Relaxed structures from a DFT study of Mn on Al's site at the coherent twin boundary on (111) in Al (Fm-3m)

They can include metastable forms and reference structures, such as a clean host or a free molecule. Learned potentials proposed many of the starting structures, and made any amorphous part.

A guest at one site (Al191Mn, net moment 3.2 μB), relaxed in r2SCAN:
192
Lattice="8.4746 -4.8928 0 0 9.7857 0 0 0 37.0074" pbc="T T T"
Al 5.65 -3.262 2.26
Al 1.433 -0.781 2.26
Al 4.217 -0.781 2.26
Al 7.063 -0.816 2.26
Al 0.04 1.631 2.26
Mn 2.825 1.631 2.258
Al 5.61 1.631 2.26
Al 1.432 4.043 2.26
Al 4.217 4.043 2.26
Al 7.062 4.077 2.26
Al 0 6.524 2.26
Al 2.825 6.524 2.26
Al 1.434 0.828 4.533
Al 4.216 0.828 4.533
Al 2.825 3.237 4.533
Al 7.079 -4.066 4.562
Al 5.631 -1.622 4.562
Al 8.455 -1.62 4.571
Al 7.045 0.827 4.562
Al 5.669 3.273 4.571
Al 1.411 5.688 4.562
Al 4.239 5.688 4.562
Al 2.825 8.132 4.571
Al 0.018 8.164 4.562
Al 7.058 -2.443 6.872
Al 0.008 0.004 6.868
Al 2.825 -0.001 6.851
Al 5.642 0.004 6.868
Al 8.47 0.002 6.872
Al 1.412 2.447 6.851
Al 4.238 2.447 6.851
Al 7.066 2.45 6.872
Al 2.825 4.884 6.868
Al 5.655 4.894 6.872
Al 1.414 7.334 6.872
Al 4.236 7.334 6.872
Al 5.65 -3.262 9.201
Al 1.413 -0.816 9.196
Al 4.236 -0.816 9.196
Al 7.062 -0.815 9.197
Al 0 1.632 9.196
Al 2.825 1.631 9.187
Al 5.649 1.632 9.196
Al 1.412 4.077 9.196
Al 4.238 4.077 9.196
Al 7.063 4.078 9.197
Al 0 6.524 9.201
Al 2.825 6.523 9.197
Al 4.237 -2.446 11.526
Al 7.063 -2.446 11.526
Al 0 0 11.525
Al 2.825 0.001 11.524
Al 5.65 0 11.525
Al 1.413 2.446 11.524
Al 4.237 2.446 11.524
Al 7.062 2.447 11.526
Al 0 4.892 11.526
Al 2.825 4.893 11.525
Al 5.65 4.892 11.526
Al 1.413 7.34 11.526
Al 7.063 -4.077 13.832
Al 2.825 -1.631 13.832
Al 5.649 -1.63 13.832
Al 1.412 0.815 13.831
Al 4.237 0.815 13.831
Al 7.062 0.816 13.832
Al 0 3.262 13.832
Al 2.825 3.262 13.831
Al 5.65 3.262 13.832
Al 1.413 5.708 13.832
Al 4.237 5.708 13.832
Al 0 8.155 13.832
Al 5.65 -3.262 16.145
Al 1.413 -0.816 16.144
Al 4.237 -0.816 16.144
Al 7.062 -0.815 16.145
Al 0 1.631 16.144
Al 2.825 1.631 16.144
Al 5.65 1.631 16.144
Al 1.412 4.077 16.144
Al 4.238 4.077 16.144
Al 7.062 4.077 16.145
Al 0 6.524 16.145
Al 2.825 6.524 16.145
Al 4.237 -2.446 18.454
Al 7.063 -2.446 18.454
Al 0 0 18.454
Al 2.825 0 18.454
Al 5.649 0 18.454
Al 1.412 2.446 18.454
Al 4.237 2.446 18.454
Al 7.062 2.446 18.454
Al 0 4.892 18.454
Al 2.825 4.893 18.454
Al 5.65 4.892 18.454
Al 1.413 7.34 18.454
Al 7.063 -4.077 20.763
Al 2.825 -1.631 20.764
Al 5.649 -1.63 20.763
Al 1.413 0.816 20.763
Al 4.237 0.816 20.763
Al 7.062 0.816 20.763
Al 0 3.262 20.764
Al 2.825 3.261 20.763
Al 5.65 3.262 20.764
Al 1.413 5.708 20.763
Al 4.237 5.708 20.763
Al 0 8.155 20.763
Al 5.65 -3.262 23.076
Al 1.413 -0.815 23.076
Al 4.237 -0.815 23.076
Al 7.062 -0.815 23.076
Al 0 1.631 23.076
Al 2.825 1.631 23.076
Al 5.65 1.631 23.076
Al 1.413 4.077 23.076
Al 4.237 4.077 23.076
Al 7.062 4.077 23.076
Al 0 6.524 23.076
Al 2.825 6.524 23.076
Al 4.237 -2.446 25.383
Al 7.062 -2.446 25.383
Al 0 0 25.384
Al 2.825 0 25.383
Al 5.65 0 25.384
Al 1.412 2.447 25.383
Al 4.238 2.447 25.383
Al 7.062 2.447 25.383
Al 0 4.893 25.383
Al 2.825 4.893 25.384
Al 5.65 4.893 25.383
Al 1.413 7.339 25.383
Al 7.063 -4.077 27.712
Al 2.825 -1.631 27.712
Al 5.649 -1.631 27.712
Al 1.413 0.816 27.711
Al 4.237 0.816 27.711
Al 7.062 0.816 27.712
Al 0 3.262 27.712
Al 2.825 3.261 27.711
Al 5.65 3.262 27.712
Al 1.412 5.708 27.712
Al 4.237 5.708 27.712
Al 0 8.155 27.712
Al 4.238 -2.445 30.039
Al 7.063 -2.447 30.039
Al 0 0 30.039
Al 2.825 0 30.04
Al 5.65 0 30.039
Al 1.413 2.446 30.04
Al 4.237 2.446 30.04
Al 7.061 2.446 30.039
Al 0.001 4.893 30.039
Al 2.825 4.893 30.039
Al 5.649 4.893 30.039
Al 1.412 7.34 30.039
Al 5.65 -3.262 32.343
Al 1.412 -0.814 32.347
Al 4.238 -0.814 32.347
Al 7.064 -0.816 32.346
Al 0 1.63 32.347
Al 5.649 1.63 32.347
Al 1.414 4.078 32.347
Al 4.236 4.078 32.347
Al 7.061 4.076 32.346
Al 0 6.524 32.343
Al 2.825 6.526 32.346
Al 2.825 1.631 32.356
Al 2.825 -1.623 34.659
Al 5.655 -1.633 34.656
Al 1.412 0.815 34.675
Al 4.238 0.815 34.675
Al 7.066 0.812 34.656
Al 0.007 3.258 34.659
Al 2.825 3.263 34.675
Al 5.643 3.258 34.659
Al 8.469 3.26 34.656
Al 1.413 5.714 34.656
Al 4.236 5.714 34.656
Al 7.058 5.705 34.656
Al 7.079 -2.457 36.967
Al 4.238 -2.427 36.967
Al 2.825 0.024 36.995
Al 5.669 -0.011 36.958
Al 1.434 2.434 36.995
Al 4.216 2.434 36.995
Al 7.045 2.436 36.967
Al 0.018 4.884 36.967
Al 2.825 4.915 36.958
Al 5.632 4.884 36.967
Al 8.456 4.882 36.958
Al 1.412 7.359 36.967

A guest at one site (Al191Mn, net moment 3.1 μB), relaxed in r2SCAN:
192
Lattice="8.4746 -4.8928 0 0 9.7857 0 0 0 37.0074" pbc="T T T"
Al 5.65 -3.262 2.267
Al 1.411 -0.813 2.272
Al 4.238 -0.813 2.272
Al 7.064 -0.816 2.271
Al 0.001 1.629 2.272
Al 2.825 1.631 2.281
Al 5.649 1.629 2.272
Al 1.415 4.077 2.272
Al 4.235 4.077 2.272
Al 7.061 4.076 2.271
Al 0 6.524 2.267
Al 2.825 6.526 2.271
Al 2.825 -1.623 4.583
Al 5.654 -1.633 4.58
Al 1.413 0.816 4.6
Al 4.237 0.816 4.6
Al 7.066 0.813 4.58
Al 0.007 3.258 4.583
Al 2.825 3.262 4.6
Al 5.643 3.258 4.583
Al 8.47 3.26 4.58
Al 1.413 5.713 4.58
Al 4.237 5.713 4.58
Al 7.058 5.706 4.58
Al 7.08 -2.459 6.89
Al 4.239 -2.425 6.89
Al 2.825 0.025 6.922
Al 5.671 -0.013 6.877
Al 1.434 2.434 6.922
Al 4.215 2.434 6.922
Al 7.044 2.434 6.89
Al 0.02 4.883 6.89
Al 2.825 4.918 6.877
Al 5.63 4.883 6.89
Al 8.453 4.88 6.877
Al 1.411 7.361 6.89
Al 5.65 -3.262 9.203
Al 1.423 -0.776 9.203
Al 4.227 -0.776 9.203
Al 7.064 -0.816 9.203
Al 0.039 1.62 9.203
Mn 2.825 1.631 9.203
Al 5.61 1.62 9.203
Al 1.442 4.049 9.203
Al 4.208 4.049 9.203
Al 7.061 4.076 9.203
Al 0 6.524 9.203
Al 2.825 6.526 9.203
Al 7.08 -2.459 11.517
Al 4.239 -2.425 11.517
Al 2.825 0.025 11.485
Al 5.671 -0.013 11.53
Al 1.434 2.434 11.485
Al 4.215 2.434 11.485
Al 7.044 2.434 11.517
Al 0.02 4.883 11.517
Al 2.825 4.918 11.53
Al 5.63 4.883 11.517
Al 8.453 4.88 11.53
Al 1.411 7.361 11.517
Al 2.825 -1.623 13.824
Al 5.654 -1.633 13.826
Al 1.413 0.816 13.807
Al 4.237 0.816 13.807
Al 7.066 0.813 13.826
Al 0.007 3.258 13.824
Al 2.825 3.262 13.807
Al 5.643 3.258 13.824
Al 8.47 3.26 13.826
Al 1.413 5.713 13.826
Al 4.237 5.713 13.826
Al 7.058 5.706 13.826
Al 5.65 -3.262 16.14
Al 1.411 -0.813 16.135
Al 4.238 -0.813 16.135
Al 7.064 -0.816 16.135
Al 0.001 1.629 16.135
Al 2.825 1.631 16.126
Al 5.649 1.629 16.135
Al 1.415 4.077 16.135
Al 4.235 4.077 16.135
Al 7.061 4.076 16.135
Al 0 6.524 16.14
Al 2.825 6.526 16.135
Al 4.237 -2.446 18.446
Al 7.063 -2.447 18.446
Al 0 0 18.448
Al 2.825 0 18.446
Al 5.65 0 18.448
Al 1.413 2.446 18.446
Al 4.237 2.446 18.446
Al 7.062 2.446 18.446
Al 0 4.893 18.446
Al 2.825 4.893 18.448
Al 5.649 4.893 18.446
Al 1.412 7.34 18.446
Al 7.062 -4.077 20.755
Al 2.825 -1.631 20.755
Al 5.649 -1.631 20.755
Al 1.412 0.815 20.756
Al 4.238 0.815 20.756
Al 7.062 0.816 20.755
Al 0 3.262 20.755
Al 2.825 3.262 20.756
Al 5.65 3.262 20.755
Al 1.412 5.708 20.755
Al 4.237 5.708 20.755
Al 0 8.155 20.755
Al 5.65 -3.262 23.07
Al 1.412 -0.816 23.07
Al 4.237 -0.816 23.07
Al 7.062 -0.815 23.07
Al 0 1.631 23.07
Al 2.825 1.631 23.07
Al 5.65 1.631 23.07
Al 1.412 4.078 23.07
Al 4.238 4.078 23.07
Al 7.062 4.077 23.07
Al 0 6.524 23.07
Al 2.825 6.524 23.07
Al 4.237 -2.446 25.377
Al 7.062 -2.446 25.377
Al 0 0 25.378
Al 2.825 0 25.378
Al 5.65 0 25.378
Al 1.412 2.447 25.378
Al 4.238 2.447 25.378
Al 7.062 2.446 25.377
Al 0 4.893 25.377
Al 2.825 4.893 25.378
Al 5.65 4.893 25.377
Al 1.412 7.339 25.377
Al 7.062 -4.077 27.707
Al 2.825 -1.632 27.707
Al 5.65 -1.631 27.707
Al 1.412 0.815 27.707
Al 4.238 0.815 27.707
Al 7.062 0.816 27.707
Al -0.001 3.262 27.707
Al 2.825 3.262 27.707
Al 5.651 3.262 27.707
Al 1.412 5.708 27.707
Al 4.237 5.708 27.707
Al 0 8.155 27.707
Al 4.237 -2.446 30.037
Al 7.062 -2.446 30.037
Al 0 0 30.037
Al 2.825 0 30.036
Al 5.65 0 30.037
Al 1.412 2.447 30.036
Al 4.238 2.447 30.036
Al 7.062 2.446 30.037
Al 0 4.893 30.037
Al 2.825 4.893 30.037
Al 5.65 4.893 30.037
Al 1.412 7.339 30.037
Al 5.65 -3.262 32.344
Al 1.412 -0.816 32.345
Al 4.237 -0.816 32.345
Al 7.062 -0.815 32.344
Al 0 1.631 32.345
Al 2.825 1.631 32.344
Al 5.65 1.631 32.345
Al 1.412 4.078 32.345
Al 4.238 4.078 32.345
Al 7.062 4.077 32.344
Al 0 6.524 32.344
Al 2.825 6.524 32.344
Al 7.062 -4.077 34.659
Al 2.825 -1.631 34.659
Al 5.649 -1.631 34.659
Al 1.412 0.815 34.658
Al 4.238 0.815 34.658
Al 7.062 0.816 34.659
Al 0 3.262 34.659
Al 2.825 3.262 34.658
Al 5.65 3.262 34.659
Al 1.412 5.708 34.659
Al 4.237 5.708 34.659
Al 0 8.155 34.659
Al 4.237 -2.446 36.968
Al 7.063 -2.447 36.968
Al 0 0 36.967
Al 2.825 0 36.968
Al 5.65 0 36.967
Al 1.413 2.446 36.968
Al 4.237 2.446 36.968
Al 7.062 2.446 36.968
Al 0 4.893 36.968
Al 2.825 4.893 36.967
Al 5.649 4.893 36.968
Al 1.412 7.34 36.968

A guest at one site (Al191Mn, net moment 3.3 μB), relaxed in r2SCAN:
192
Lattice="8.4746 -4.8928 0 0 9.7857 0 0 0 37.0074" pbc="T T T"
Al 5.657 -3.266 2.27
Al 1.412 -0.815 2.286
Al 4.24 -0.818 2.267
Al 7.063 -0.811 2.267
Al 0 1.63 2.286
Al 2.817 1.627 2.27
Al 5.646 1.63 2.267
Al 1.411 4.082 2.267
Al 4.234 4.074 2.267
Al 7.063 4.078 2.286
Al 0 6.532 2.27
Al 2.829 6.523 2.267
Al 7.085 -4.09 4.611
Al 2.841 -1.64 4.573
Al 5.666 -1.64 4.58
Al 1.39 0.802 4.611
Al 4.222 0.806 4.58
Al 7.062 0.834 4.58
Al 0 3.28 4.573
Al 2.809 3.253 4.58
Al 5.634 3.253 4.573
Al 1.412 5.727 4.58
Al 4.253 5.699 4.58
Al 0 8.181 4.611
Al 7.081 -2.477 6.878
Al 4.239 -2.447 6.874
Mn 0 0 6.907
Al 2.789 -0.001 6.878
Al 5.65 0 6.875
Al 1.393 2.416 6.878
Al 4.236 2.445 6.874
Al 7.079 2.478 6.878
Al 0 4.895 6.874
Al 2.825 4.893 6.875
Al 5.686 4.891 6.878
Al 1.396 7.371 6.878
Al 5.629 -3.25 9.202
Al 1.398 -0.807 9.178
Al 4.225 -0.807 9.19
Al 7.061 -0.83 9.19
Al 0 1.614 9.178
Al 2.845 1.643 9.202
Al 5.663 1.637 9.19
Al 1.414 4.063 9.19
Al 4.249 4.086 9.19
Al 7.077 4.086 9.178
Al 0 6.5 9.202
Al 2.811 6.53 9.19
Al 4.233 -2.444 11.519
Al 7.062 -2.449 11.516
Al 0 0 11.515
Al 2.823 0.002 11.516
Al 5.65 0 11.516
Al 1.413 2.444 11.516
Al 4.241 2.449 11.519
Al 7.065 2.448 11.516
Al 0 4.888 11.519
Al 2.825 4.893 11.516
Al 5.652 4.894 11.516
Al 1.41 7.34 11.516
Al 7.06 -4.076 13.825
Al 2.824 -1.631 13.828
Al 5.649 -1.63 13.826
Al 1.415 0.817 13.825
Al 4.238 0.816 13.826
Al 7.062 0.814 13.826
Al 0 3.261 13.828
Al 2.826 3.263 13.826
Al 5.65 3.262 13.828
Al 1.413 5.707 13.826
Al 4.236 5.708 13.826
Al 0 8.152 13.825
Al 5.651 -3.263 16.139
Al 1.412 -0.815 16.138
Al 4.236 -0.816 16.139
Al 7.063 -0.816 16.139
Al 0 1.631 16.138
Al 2.824 1.63 16.139
Al 5.65 1.632 16.139
Al 1.412 4.077 16.139
Al 4.238 4.077 16.139
Al 7.062 4.077 16.138
Al 0 6.525 16.139
Al 2.825 6.525 16.139
Al 4.238 -2.447 18.449
Al 7.062 -2.445 18.449
Al 2.826 0 18.449
Al 1.412 2.447 18.449
Al 4.237 2.446 18.449
Al 7.061 2.446 18.449
Al 0 4.893 18.449
Al 5.649 4.892 18.449
Al 1.413 7.339 18.449
Al 0 0 18.45
Al 5.65 0 18.45
Al 2.825 4.893 18.45
Al 7.062 -4.077 20.759
Al 2.825 -1.631 20.758
Al 5.65 -1.631 20.759
Al 1.413 0.816 20.759
Al 4.237 0.816 20.759
Al 7.062 0.816 20.759
Al 0 3.262 20.758
Al 2.825 3.262 20.759
Al 5.65 3.262 20.758
Al 1.412 5.708 20.759
Al 4.238 5.708 20.759
Al 0 8.154 20.759
Al 5.65 -3.262 23.073
Al 1.413 -0.816 23.072
Al 4.237 -0.816 23.072
Al 7.062 -0.816 23.072
Al 0 1.631 23.072
Al 2.825 1.631 23.073
Al 5.65 1.631 23.072
Al 1.412 4.077 23.072
Al 4.238 4.077 23.072
Al 7.062 4.077 23.072
Al 0 6.524 23.073
Al 2.825 6.524 23.072
Al 4.237 -2.446 25.38
Al 7.062 -2.447 25.38
Al 0 0 25.379
Al 2.825 0 25.38
Al 5.65 0 25.38
Al 1.413 2.446 25.38
Al 4.238 2.447 25.38
Al 7.062 2.446 25.38
Al 0 4.892 25.38
Al 2.825 4.893 25.38
Al 5.65 4.893 25.38
Al 1.412 7.339 25.38
Al 7.062 -4.077 27.708
Al 2.825 -1.631 27.709
Al 5.65 -1.631 27.709
Al 1.413 0.816 27.708
Al 4.237 0.816 27.709
Al 7.062 0.815 27.709
Al 0 3.262 27.709
Al 2.825 3.262 27.709
Al 5.65 3.262 27.709
Al 1.412 5.708 27.709
Al 4.237 5.708 27.709
Al 0 8.154 27.708
Al 4.237 -2.446 30.038
Al 7.062 -2.446 30.038
Al 0 0 30.038
Al 2.825 0 30.038
Al 5.65 0 30.038
Al 1.413 2.446 30.038
Al 4.237 2.446 30.038
Al 7.062 2.446 30.038
Al 0 4.893 30.038
Al 2.825 4.893 30.038
Al 5.65 4.893 30.038
Al 1.412 7.339 30.038
Al 5.65 -3.262 32.346
Al 1.413 -0.816 32.345
Al 4.237 -0.815 32.346
Al 7.062 -0.816 32.346
Al 0 1.631 32.345
Al 2.825 1.631 32.346
Al 5.65 1.631 32.346
Al 1.412 4.077 32.346
Al 4.238 4.077 32.346
Al 7.062 4.077 32.345
Al 0 6.524 32.346
Al 2.825 6.524 32.346
Al 7.063 -4.078 34.658
Al 2.825 -1.631 34.658
Al 5.65 -1.631 34.658
Al 1.412 0.815 34.658
Al 4.237 0.815 34.658
Al 7.062 0.816 34.658
Al 0 3.262 34.658
Al 2.824 3.262 34.658
Al 5.649 3.262 34.658
Al 1.412 5.709 34.658
Al 4.238 5.708 34.658
Al 0 8.155 34.658
Al 4.239 -2.447 36.967
Al 7.064 -2.446 36.968
Al 0 0 36.976
Al 2.824 -0.001 36.968
Al 5.65 0 36.963
Al 1.411 2.446 36.968
Al 4.236 2.445 36.967
Al 7.061 2.448 36.968
Al 0 4.895 36.967
Al 2.825 4.893 36.963
Al 5.65 4.892 36.968
Al 1.413 7.34 36.968

A guest at one site (Al191Mn, net moment 3.1 μB), relaxed in r2SCAN:
192
Lattice="8.4746 -4.8928 0 0 9.7857 0 0 0 37.0074" pbc="T T T"
Al 1.412 -0.79 2.298
Al 4.257 -0.827 2.26
Al 7.081 -0.825 2.269
Al 0.022 1.618 2.298
Al 2.803 1.618 2.298
Al 5.632 1.62 2.269
Al 8.474 1.652 2.269
Al 1.412 4.101 2.26
Al 4.219 4.068 2.269
Al 7.042 4.066 2.26
Al 2.826 6.545 2.269
Al 5.667 6.513 2.269
Al 7.104 -4.077 4.571
Al 2.804 -1.595 4.571
Al 5.649 -1.63 4.572
Mn 1.412 0.815 4.559
Al 4.196 0.816 4.571
Al 7.062 0.815 4.572
Al 0.021 3.226 4.571
Al 2.804 3.226 4.571
Al 5.651 3.262 4.572
Al 1.412 5.707 4.572
Al 4.237 5.708 4.572
Al 0.021 8.191 4.571
Al 0.024 0.014 6.835
Al 2.801 0.014 6.835
Al 1.412 2.418 6.835
Al 4.218 -2.436 6.869
Al 7.044 -2.436 6.877
Al 5.631 0.012 6.869
Al 4.256 2.457 6.877
Al 7.082 2.457 6.869
Al -0.001 4.871 6.869
Al 2.826 4.871 6.869
Al 5.669 4.905 6.869
Al 1.412 7.318 6.877
Al 1.412 -0.815 9.177
Al 4.23 -0.811 9.195
Al 7.059 -0.812 9.199
Al 0 1.631 9.177
Al 2.825 1.631 9.177
Al 5.654 1.632 9.199
Al 8.473 1.627 9.199
Al 1.412 4.069 9.195
Al 4.24 4.08 9.199
Al 7.07 4.082 9.195
Al 2.826 6.52 9.199
Al 5.646 6.525 9.199
Al 4.237 -2.445 11.524
Al 7.064 -2.447 11.525
Al 0.002 0.001 11.517
Al 2.823 0.001 11.517
Al 5.648 -0.001 11.524
Al 1.412 2.444 11.517
Al 4.236 2.445 11.525
Al 7.062 2.448 11.524
Al 0.001 4.892 11.524
Al 2.824 4.892 11.524
Al 5.651 4.892 11.524
Al 1.412 7.341 11.525
Al 2.826 -1.63 13.828
Al 5.651 -1.632 13.829
Al 1.412 0.815 13.829
Al 4.237 0.814 13.828
Al 7.062 0.815 13.83
Al 0.001 3.262 13.828
Al 2.824 3.262 13.828
Al 5.649 3.261 13.829
Al 8.474 3.263 13.828
Al 1.412 5.71 13.829
Al 4.237 5.708 13.83
Al 7.062 5.707 13.828
Al 5.65 -3.262 16.142
Al 1.412 -0.815 16.142
Al 4.238 -0.816 16.142
Al 7.063 -0.815 16.142
Al 0 1.631 16.142
Al 2.824 1.631 16.142
Al 5.649 1.63 16.142
Al 1.412 4.078 16.142
Al 4.237 4.077 16.142
Al 7.061 4.077 16.142
Al 0 6.524 16.142
Al 2.825 6.524 16.142
Al 4.237 -2.446 18.452
Al 7.063 -2.447 18.452
Al -0.001 0 18.451
Al 2.825 0 18.451
Al 5.65 0 18.452
Al 1.412 2.447 18.451
Al 4.237 2.446 18.452
Al 7.062 2.447 18.452
Al 0 4.893 18.452
Al 2.825 4.893 18.452
Al 5.65 4.893 18.452
Al 1.412 7.34 18.452
Al 7.063 -4.077 20.762
Al 2.824 -1.631 20.762
Al 5.65 -1.631 20.762
Al 1.412 0.815 20.762
Al 4.237 0.816 20.762
Al 7.062 0.815 20.762
Al 0 3.261 20.762
Al 2.825 3.261 20.762
Al 5.65 3.262 20.762
Al 1.412 5.708 20.762
Al 4.237 5.708 20.762
Al 0.001 8.155 20.762
Al 5.65 -3.262 23.074
Al 1.412 -0.815 23.075
Al 4.238 -0.816 23.074
Al 7.063 -0.816 23.074
Al 0.001 1.631 23.075
Al 2.824 1.631 23.075
Al 5.649 1.631 23.074
Al 1.412 4.078 23.074
Al 4.237 4.077 23.074
Al 7.062 4.077 23.074
Al 0 6.524 23.074
Al 2.825 6.524 23.074
Al 4.238 -2.446 25.382
Al 7.063 -2.447 25.382
Al 0 0 25.382
Al 2.825 0 25.382
Al 5.65 0 25.382
Al 1.412 2.447 25.382
Al 4.237 2.446 25.382
Al 7.062 2.446 25.382
Al 0 4.893 25.382
Al 2.825 4.893 25.382
Al 5.65 4.892 25.382
Al 1.412 7.34 25.382
Al 7.062 -4.078 27.711
Al 2.825 -1.631 27.711
Al 5.65 -1.631 27.71
Al 1.412 0.815 27.711
Al 4.238 0.815 27.711
Al 7.062 0.815 27.71
Al 0 3.262 27.711
Al 2.825 3.262 27.711
Al 5.649 3.262 27.71
Al 1.412 5.709 27.71
Al 4.237 5.708 27.71
Al 0 8.154 27.711
Al 4.237 -2.446 30.04
Al 7.062 -2.446 30.04
Al 0 0 30.039
Al 2.825 0 30.039
Al 5.65 0 30.04
Al 1.412 2.447 30.039
Al 4.237 2.446 30.04
Al 7.062 2.446 30.04
Al 0 4.893 30.04
Al 2.825 4.893 30.04
Al 5.65 4.893 30.04
Al 1.412 7.339 30.04
Al 5.65 -3.262 32.346
Al 1.412 -0.815 32.347
Al 4.238 -0.816 32.345
Al 7.063 -0.816 32.346
Al 0 1.631 32.347
Al 2.825 1.631 32.347
Al 5.649 1.63 32.346
Al 1.412 4.078 32.345
Al 4.237 4.077 32.346
Al 7.061 4.077 32.345
Al 0 6.524 32.346
Al 2.825 6.524 32.346
Al 7.063 -4.079 34.66
Al 2.826 -1.629 34.66
Al 5.651 -1.632 34.659
Al 1.412 0.815 34.669
Al 4.236 0.814 34.66
Al 7.062 0.815 34.654
Al 0.002 3.262 34.66
Al 2.823 3.262 34.66
Al 5.648 3.261 34.659
Al 1.412 5.71 34.659
Al 4.237 5.708 34.654
Al -0.001 8.156 34.66
Al 4.242 -2.449 36.964
Al 7.068 -2.45 36.966
Al -0.001 0 36.983
Al 2.826 0 36.983
Al 5.654 -0.003 36.964
Al 1.412 2.447 36.983
Al 4.231 2.443 36.966
Al 7.057 2.444 36.964
Al 0 4.898 36.964
Al 2.824 4.898 36.964
Al 5.645 4.89 36.964
Al 1.412 7.346 36.966

A guest at one site (Al191Mn, net moment 3.1 μB), relaxed in r2SCAN:
192
Lattice="8.4746 -4.8928 0 0 9.7857 0 0 0 37.0074" pbc="T T T"
Al 1.391 -0.803 2.22
Al 0 1.606 2.22
Al 7.084 4.09 2.22
Al 5.629 -3.25 2.26
Al 4.219 -0.804 2.251
Al 7.062 -0.837 2.251
Al 2.845 1.643 2.26
Al 5.668 1.641 2.251
Al 1.413 4.056 2.251
Al 4.255 4.088 2.251
Al 0 6.5 2.26
Al 2.806 6.534 2.251
Al 7.061 -4.077 4.545
Al 1.413 0.816 4.545
Al 0 8.154 4.545
Al 2.818 -1.627 4.564
Al 5.645 -1.629 4.566
Al 4.241 0.818 4.566
Al 7.063 0.811 4.566
Al 0 3.254 4.564
Al 2.829 3.264 4.566
Al 5.656 3.266 4.564
Al 1.412 5.703 4.566
Al 4.233 5.711 4.566
Al 4.235 -2.445 6.869
Al 7.062 -2.449 6.868
Al 0 0 6.859
Al 2.823 0.001 6.868
Al 5.65 0 6.874
Al 1.413 2.444 6.868
Al 4.239 2.447 6.869
Al 7.064 2.447 6.868
Al 0 4.891 6.869
Al 2.825 4.893 6.874
Al 5.652 4.894 6.868
Al 1.41 7.34 6.868
Al 5.65 -3.262 9.198
Al 1.412 -0.815 9.197
Al 4.236 -0.815 9.198
Al 7.062 -0.817 9.198
Al 0 1.631 9.197
Al 2.825 1.631 9.198
Al 5.65 1.632 9.198
Al 1.412 4.076 9.198
Al 4.238 4.078 9.198
Al 7.062 4.078 9.197
Al 0 6.524 9.198
Al 2.824 6.525 9.198
Al 4.237 -2.446 11.526
Al 7.062 -2.446 11.525
Al 0 0 11.528
Al 2.826 0 11.525
Al 5.65 0 11.526
Al 1.413 2.447 11.525
Al 4.238 2.447 11.526
Al 7.062 2.446 11.525
Al 0 4.892 11.526
Al 2.825 4.893 11.526
Al 5.649 4.893 11.525
Al 1.413 7.339 11.525
Al 7.061 -4.077 13.833
Al 2.824 -1.631 13.833
Al 5.65 -1.631 13.833
Al 1.413 0.816 13.833
Al 4.237 0.816 13.833
Al 7.062 0.815 13.833
Al 0 3.261 13.833
Al 2.825 3.262 13.833
Al 5.65 3.262 13.833
Al 1.412 5.708 13.833
Al 4.237 5.708 13.833
Al 0 8.154 13.833
Al 5.65 -3.262 16.146
Al 1.412 -0.815 16.146
Al 4.237 -0.815 16.146
Al 7.062 -0.816 16.146
Al 0 1.63 16.146
Al 2.825 1.631 16.146
Al 5.65 1.631 16.146
Al 1.412 4.077 16.146
Al 4.238 4.077 16.146
Al 7.063 4.078 16.146
Al 0 6.524 16.146
Al 2.825 6.524 16.146
Al 4.237 -2.446 18.455
Al 7.063 -2.447 18.455
Al 0 0 18.455
Al 2.824 0 18.455
Al 5.65 0 18.455
Al 1.412 2.446 18.455
Al 4.237 2.446 18.455
Al 7.063 2.447 18.455
Al 0 4.893 18.455
Al 2.825 4.893 18.455
Al 5.65 4.893 18.455
Al 1.412 7.34 18.455
Al 7.063 -4.078 20.765
Al 2.825 -1.631 20.764
Al 5.65 -1.631 20.765
Al 1.412 0.815 20.765
Al 4.237 0.815 20.765
Al 7.062 0.816 20.765
Al 0 3.262 20.764
Al 2.825 3.262 20.765
Al 5.65 3.262 20.764
Al 1.412 5.709 20.765
Al 4.238 5.708 20.765
Al 0 8.155 20.765
Al 5.65 -3.262 23.077
Al 1.413 -0.816 23.078
Al 4.237 -0.816 23.078
Al 7.062 -0.815 23.078
Al 0 1.632 23.078
Al 2.824 1.631 23.077
Al 5.65 1.631 23.078
Al 1.412 4.077 23.078
Al 4.237 4.077 23.078
Al 7.061 4.077 23.078
Al 0 6.524 23.077
Al 2.825 6.524 23.078
Al 4.238 -2.447 25.385
Al 7.062 -2.446 25.385
Al 0 0 25.383
Al 2.826 0 25.385
Al 5.65 0 25.384
Al 1.413 2.447 25.385
Al 4.237 2.446 25.385
Al 7.062 2.446 25.385
Al 0 4.893 25.385
Al 2.825 4.893 25.384
Al 5.649 4.893 25.385
Al 1.413 7.339 25.385
Al 7.062 -4.078 27.713
Al 2.825 -1.631 27.713
Al 5.65 -1.632 27.713
Al 1.412 0.815 27.713
Al 4.236 0.815 27.713
Al 7.062 0.817 27.713
Al 0 3.262 27.713
Al 2.824 3.261 27.713
Al 5.65 3.262 27.713
Al 1.412 5.709 27.713
Al 4.238 5.708 27.713
Al 0 8.155 27.713
Al 4.239 -2.447 30.041
Al 7.064 -2.447 30.042
Al 2.823 -0.001 30.042
Al 5.65 0 30.037
Al 1.41 2.445 30.042
Al 4.235 2.445 30.041
Al 7.062 2.449 30.042
Al 0 4.895 30.041
Al 2.825 4.893 30.037
Al 5.652 4.891 30.042
Al 1.413 7.342 30.042
Al 0 0 30.051
Al 5.656 -3.266 32.347
Al 4.241 -0.818 32.344
Al 7.063 -0.811 32.344
Al 2.818 1.627 32.347
Al 5.645 1.629 32.344
Al 1.412 4.082 32.344
Al 4.233 4.075 32.344
Al 0 6.531 32.347
Al 2.829 6.522 32.344
Al 1.413 -0.816 32.365
Al 0 1.632 32.365
Al 7.061 4.077 32.365
Al 7.084 -4.09 34.691
Al 2.845 -1.643 34.65
Al 5.668 -1.641 34.659
Al 1.391 0.803 34.691
Al 4.219 0.804 34.659
Al 7.062 0.837 34.659
Al 0 3.286 34.65
Al 2.806 3.252 34.659
Al 5.629 3.25 34.65
Al 1.413 5.73 34.659
Al 4.255 5.697 34.659
Al 0 8.18 34.691
Al 7.082 -2.482 36.959
Al 4.237 -2.446 36.959
Mn 0 0 36.959
Al 2.784 0 36.959
Al 5.65 0 36.959
Al 1.392 2.411 36.959
Al 4.237 2.446 36.959
Al 7.082 2.482 36.959
Al 0 4.893 36.959
Al 2.825 4.893 36.959
Al 5.69 4.893 36.959
Al 1.392 7.374 36.959
